Relaxed crystal structures

CuPtSbS3 (P21), relaxed in r2SCAN:
{"group": "P2_1", "cell": {"a": 5.758, "b": 6.269, "c": 6.27, "beta": 88.56}, "sites": [["Cu", "2a", -0.0121, 0, 0.6812], ["Pt", "2a", 0.4959, -0.0838, 0.2523], ["Sb", "2a", 0.3661, 0.3072, 0.1414], ["S", "2a", 0.6219, 0.5281, 0.3676], ["S", "2a", 0.1184, 0.5166, 0.6631], ["S", "2a", 0.8886, 0.3143, 0.8386]]}

CuPtAsS3 (P21), relaxed in r2SCAN:
{"group": "P2_1", "cell": {"a": 5.782, "b": 5.92, "c": 5.97, "beta": 89.74}, "sites": [["Cu", "2a", 0.0022, 0.01, 0.7312], ["Pt", "2a", 0.4989, -0.0043, 0.2462], ["As", "2a", 0.3789, 0.3843, 0.1394], ["S", "2a", 0.6114, 0.6009, 0.3584], ["S", "2a", 0.1092, 0.5962, 0.6532], ["S", "2a", 0.8931, 0.394, 0.8496]]}

TlBaCuS3 (Cmcm), relaxed in r2SCAN:
{"group": "Cmcm", "cell": {"a": 4.084, "b": 12.885, "c": 10.653}, "sites": [["Ba", "4c", 0, 0.2602, 0.25], ["Cu", "4c", 0, 0.5474, 0.25], ["Tl", "4a", 0, 0, 0], ["S", "4c", 0, 0.9473, 0.25], ["S", "8f", 0, 0.3649, 0.5613]]}

BaBiCuS3 (P4/nmm), relaxed in r2SCAN:
{"group": "P4/nmm", "origin": 2, "cell": {"a": 4.002, "c": 18.055}, "sites": [["Cu", "2a", 0.75, 0.25, 0], ["S", "2c", 0.25, 0.25, 0.0733], ["Ba", "2c", 0.25, 0.25, 0.8277], ["S", "2c", 0.25, 0.25, 0.2569], ["Bi", "2c", 0.25, 0.25, 0.3964], ["S", "2c", 0.25, 0.25, 0.586]]}

RaBiCuS3 (P4/nmm), relaxed in r2SCAN:
{"group": "P4/nmm", "origin": 2, "cell": {"a": 4.044, "c": 18.206}, "sites": [["Cu", "2a", 0.75, 0.25, 0], ["S", "2c", 0.25, 0.25, 0.0715], ["Ra", "2c", 0.25, 0.25, 0.8264], ["S", "2c", 0.25, 0.25, 0.2609], ["Bi", "2c", 0.25, 0.25, 0.3989], ["S", "2c", 0.25, 0.25, 0.5848]]}

RaBiCuS3 (Cmcm), relaxed in r2SCAN:
{"group": "Cmcm", "cell": {"a": 4.125, "b": 13.777, "c": 10.548}, "sites": [["Ra", "4c", 0, 0.2572, 0.25], ["Cu", "4c", 0, 0.5357, 0.25], ["Bi", "4a", 0, 0, 0], ["S", "4c", 0, 0.9394, 0.25], ["S", "8f", 0, 0.3671, 0.5644]]}

SrBiCuS3 (P4/nmm), relaxed in r2SCAN:
{"group": "P4/nmm", "origin": 2, "cell": {"a": 3.922, "c": 17.934}, "sites": [["Cu", "2a", 0.75, 0.25, 0], ["S", "2c", 0.25, 0.25, 0.0767], ["Sr", "2c", 0.25, 0.25, 0.8292], ["S", "2c", 0.25, 0.25, 0.2507], ["Bi", "2c", 0.25, 0.25, 0.3919], ["S", "2c", 0.25, 0.25, 0.5858]]}

SrBiCuS3 (Pmmn), relaxed in r2SCAN:
{"group": "Pmmn", "origin": 2, "cell": {"a": 4.192, "b": 3.947, "c": 17.123}, "sites": [["Cu", "2b", 0.25, 0.75, -0.0042], ["S", "2a", 0.25, 0.25, 0.0719], ["Sr", "2b", 0.25, 0.75, 0.2023], ["S", "2b", 0.25, 0.75, 0.7492], ["Bi", "2b", 0.25, 0.75, 0.6003], ["S", "2b", 0.25, 0.75, 0.4054]]}

CaLaCuS3 (Pmmn), relaxed in r2SCAN:
{"group": "Pmmn", "origin": 2, "cell": {"a": 4.135, "b": 3.939, "c": 16.237}, "sites": [["Cu", "2b", 0.25, 0.75, -0.0082], ["S", "2a", 0.25, 0.25, 0.0767], ["La", "2b", 0.25, 0.75, 0.2102], ["S", "2b", 0.25, 0.75, 0.7518], ["Ca", "2b", 0.25, 0.75, 0.5832], ["S", "2b", 0.25, 0.75, 0.4077]]}

LaCuSnS3 (Pmmn), relaxed in PBEsol:
{"group": "Pmmn", "origin": 2, "cell": {"a": 4.111, "b": 3.923, "c": 16.231}, "sites": [["Cu", "2b", 0.25, 0.75, -0.0059], ["S", "2a", 0.25, 0.25, 0.0751], ["La", "2b", 0.25, 0.75, 0.206], ["S", "2b", 0.25, 0.75, 0.7565], ["Sn", "2b", 0.25, 0.75, 0.594], ["S", "2b", 0.25, 0.75, 0.3859]]}

LaCuSnS3 (Cmcm), relaxed in PBEsol:
{"group": "Cmcm", "cell": {"a": 3.919, "b": 31.993, "c": 4.097}, "sites": [["Cu", "4c", 0, 0.247, 0.25], ["S", "4c", 0, 0.7883, 0.25], ["La", "4c", 0, 0.3546, 0.25], ["S", "4c", 0, 0.1256, 0.25], ["Sn", "4c", 0, 0.0435, 0.25], ["S", "4c", 0, 0.445, 0.25]]}

LaCuSnS3 (Cmcm), relaxed in r2SCAN:
{"group": "Cmcm", "cell": {"a": 3.962, "b": 32.757, "c": 4.158}, "sites": [["Cu", "4c", 0, 0.2461, 0.25], ["S", "4c", 0, 0.7877, 0.25], ["La", "4c", 0, 0.3536, 0.25], ["S", "4c", 0, 0.1264, 0.25], ["Sn", "4c", 0, 0.0463, 0.25], ["S", "4c", 0, 0.4424, 0.25]]}

LaCuSnS3 (P21/m), relaxed in PBEsol:
{"group": "P2_1/m", "cell": {"a": 4.153, "b": 3.916, "c": 15.902, "beta": 95.34}, "sites": [["Cu", "2e", 0.7153, 0.75, -0.0065], ["S", "2e", 0.8053, 0.25, 0.0758], ["La", "2e", 0.855, 0.75, 0.2097], ["S", "2e", 0.3687, 0.25, 0.2503], ["Sn", "2e", 0.3415, 0.25, 0.4178], ["S", "2e", 0.917, 0.75, 0.3928]]}

LaCuSnS3 (P21/m), relaxed in r2SCAN:
{"group": "P2_1/m", "cell": {"a": 4.243, "b": 3.953, "c": 16.219, "beta": 95.6}, "sites": [["Cu", "2e", 0.7173, 0.75, -0.0082], ["S", "2e", 0.8015, 0.25, 0.075], ["La", "2e", 0.8542, 0.75, 0.2086], ["S", "2e", 0.368, 0.25, 0.2493], ["Sn", "2e", 0.3346, 0.25, 0.4137], ["S", "2e", 0.9264, 0.75, 0.3892]]}
